Relaxed structures from a DFT study of the reaction F* + BF2* → BF3 (ligand's removal by a reducing agent's fragment; following BF3 → BF2* + F*; the grafted B is bonded to two Mo of the surface) on bare Mo(110)

They can include metastable forms and reference structures, such as a clean host or a free molecule. Learned potentials proposed many of the starting structures, and made any amorphous part.

A slab (BF3Mo64), relaxed in r2SCAN+rVV10 with the first 32 atoms held:
68
Lattice="10.8912 0 0 -3.6304 10.2683 0 0 0 22.5" pbc="T T F"
Mo 0.908 1.284 6
Mo 3.63 1.284 6
Mo 6.353 1.284 6
Mo 9.076 1.284 6
Mo 0 3.851 6
Mo 2.723 3.851 6
Mo 5.446 3.851 6
Mo 8.168 3.851 6
Mo -0.908 6.418 6
Mo 1.815 6.418 6
Mo 4.538 6.418 6
Mo 7.261 6.418 6
Mo -1.815 8.985 6
Mo 0.908 8.985 6
Mo 3.63 8.985 6
Mo 6.353 8.985 6
Mo 0 0 8.223
Mo 2.723 0 8.223
Mo 5.446 0 8.223
Mo 8.168 0 8.223
Mo -0.908 2.567 8.223
Mo 1.815 2.567 8.223
Mo 4.538 2.567 8.223
Mo 7.261 2.567 8.223
Mo -1.815 5.134 8.223
Mo 0.908 5.134 8.223
Mo 3.63 5.134 8.223
Mo 6.353 5.134 8.223
Mo -2.723 7.701 8.223
Mo 0 7.701 8.223
Mo 2.723 7.701 8.223
Mo 5.446 7.701 8.223
Mo 0.893 1.266 10.426
Mo 9.077 1.28 10.437
Mo 1.814 6.414 10.446
Mo 7.261 6.429 10.447
Mo 3.618 1.284 10.457
Mo 6.346 1.298 10.467
Mo -0.001 3.842 10.454
Mo 2.726 3.852 10.464
Mo 5.445 3.857 10.477
Mo 8.159 3.85 10.463
Mo -0.909 6.414 10.456
Mo 4.54 6.424 10.452
Mo -1.812 8.979 10.456
Mo 0.906 8.986 10.45
Mo 3.632 8.989 10.45
Mo 6.35 8.979 10.456
Mo 0.009 0.029 12.565
Mo 8.148 0.018 12.581
Mo 7.322 2.518 12.608
Mo 1.87 2.569 12.637
Mo 9.963 2.589 12.579
Mo -1.798 5.147 12.573
Mo 0.901 5.115 12.607
Mo 3.545 5.224 12.636
Mo 6.333 5.162 12.606
Mo -0.004 7.704 12.587
Mo 2.715 7.71 12.585
Mo 5.467 7.68 12.576
Mo 8.165 7.7 12.586
Mo -0.896 10.26 12.59
Mo 1.811 10.251 12.578
Mo 4.477 2.523 12.658
F 6.04 3.442 14.044
B 2.673 3.704 14.468
F 3.667 4.626 14.849
F 2.007 3.272 15.541

A slab (BF3Mo64), relaxed in r2SCAN+rVV10 with the first 32 atoms held:
68
Lattice="10.8912 0 0 -3.6304 10.2683 0 0 0 22.5" pbc="T T F"
Mo 0.908 1.284 6
Mo 3.63 1.284 6
Mo 6.353 1.284 6
Mo 9.076 1.284 6
Mo 0 3.851 6
Mo 2.723 3.851 6
Mo 5.446 3.851 6
Mo 8.168 3.851 6
Mo -0.908 6.418 6
Mo 1.815 6.418 6
Mo 4.538 6.418 6
Mo 7.261 6.418 6
Mo -1.815 8.985 6
Mo 0.908 8.985 6
Mo 3.63 8.985 6
Mo 6.353 8.985 6
Mo 0 0 8.223
Mo 2.723 0 8.223
Mo 5.446 0 8.223
Mo 8.168 0 8.223
Mo -0.908 2.567 8.223
Mo 1.815 2.567 8.223
Mo 4.538 2.567 8.223
Mo 7.261 2.567 8.223
Mo -1.815 5.134 8.223
Mo 0.908 5.134 8.223
Mo 3.63 5.134 8.223
Mo 6.353 5.134 8.223
Mo -2.723 7.701 8.223
Mo 0 7.701 8.223
Mo 2.723 7.701 8.223
Mo 5.446 7.701 8.223
Mo 5.46 3.868 10.426
Mo 8.167 3.855 10.437
Mo -0.909 6.414 10.45
Mo 0.909 8.989 10.446
Mo 6.353 8.973 10.447
Mo 0.908 1.278 10.477
Mo 3.628 1.282 10.463
Mo 6.354 1.293 10.455
Mo 9.086 1.284 10.463
Mo 0.007 3.837 10.468
Mo 2.736 3.85 10.457
Mo 1.817 6.416 10.45
Mo 4.535 6.423 10.457
Mo 7.264 6.424 10.457
Mo -1.818 8.978 10.452
Mo 3.632 8.989 10.456
Mo 5.453 0.019 12.607
Mo 7.281 2.546 12.58
Mo 4.483 2.566 12.636
Mo 9.921 2.615 12.608
Mo -1.796 5.116 12.581
Mo 3.619 5.142 12.591
Mo 6.343 5.104 12.566
Mo 0.913 5.15 12.578
Mo 0.006 7.692 12.584
Mo 2.726 7.698 12.586
Mo 5.449 7.701 12.586
Mo 8.147 7.723 12.577
Mo -3.61 10.239 12.606
Mo -0.821 10.18 12.636
Mo 4.521 10.256 12.573
Mo 1.876 2.611 12.658
F 0.31 1.689 14.043
B 3.677 1.436 14.468
F 2.692 0.506 14.851
F 4.342 1.874 15.54

A slab (BF3Mo64), relaxed in r2SCAN+rVV10 with the first 32 atoms held:
68
Lattice="10.8912 0 0 -3.6304 10.2683 0 0 0 22.5" pbc="T T F"
Mo 0.908 1.284 6
Mo 3.63 1.284 6
Mo 6.353 1.284 6
Mo 9.076 1.284 6
Mo 0 3.851 6
Mo 2.723 3.851 6
Mo 5.446 3.851 6
Mo 8.168 3.851 6
Mo -0.908 6.418 6
Mo 1.815 6.418 6
Mo 4.538 6.418 6
Mo 7.261 6.418 6
Mo -1.815 8.985 6
Mo 0.908 8.985 6
Mo 3.63 8.985 6
Mo 6.353 8.985 6
Mo 0 0 8.223
Mo 2.723 0 8.223
Mo 5.446 0 8.223
Mo 8.168 0 8.223
Mo -0.908 2.567 8.223
Mo 1.815 2.567 8.223
Mo 4.538 2.567 8.223
Mo 7.261 2.567 8.223
Mo -1.815 5.134 8.223
Mo 0.908 5.134 8.223
Mo 3.63 5.134 8.223
Mo 6.353 5.134 8.223
Mo -2.723 7.701 8.223
Mo 0 7.701 8.223
Mo 2.723 7.701 8.223
Mo 5.446 7.701 8.223
Mo 3.637 1.261 10.421
Mo 5.445 3.853 10.449
Mo -0.909 6.421 10.449
Mo 7.262 6.418 10.449
Mo 0.908 8.983 10.449
Mo 0.901 1.291 10.464
Mo 6.348 1.284 10.454
Mo 9.066 1.286 10.454
Mo 2.724 3.847 10.477
Mo 8.168 3.846 10.45
Mo -0.003 3.851 10.472
Mo 1.814 6.422 10.455
Mo 4.535 6.423 10.452
Mo -1.815 8.986 10.453
Mo 3.63 8.985 10.46
Mo 6.353 8.985 10.459
Mo 2.726 0.016 12.577
Mo 5.433 0.018 12.574
Mo 8.181 0.004 12.59
Mo 1.873 2.506 12.611
Mo 4.503 2.599 12.649
Mo 7.298 2.571 12.583
Mo 9.948 2.587 12.629
Mo 3.636 5.135 12.629
Mo 6.364 5.128 12.577
Mo 0.837 5.173 12.598
Mo 9 5.18 12.588
Mo -2.72 7.707 12.588
Mo 0.008 7.674 12.587
Mo 2.723 7.707 12.575
Mo 5.43 7.718 12.584
Mo 7.253 10.254 12.577
F 0.648 3.441 14.075
B 3.897 3.561 14.616
F 3.266 4.754 14.945
F 4.292 2.903 15.697
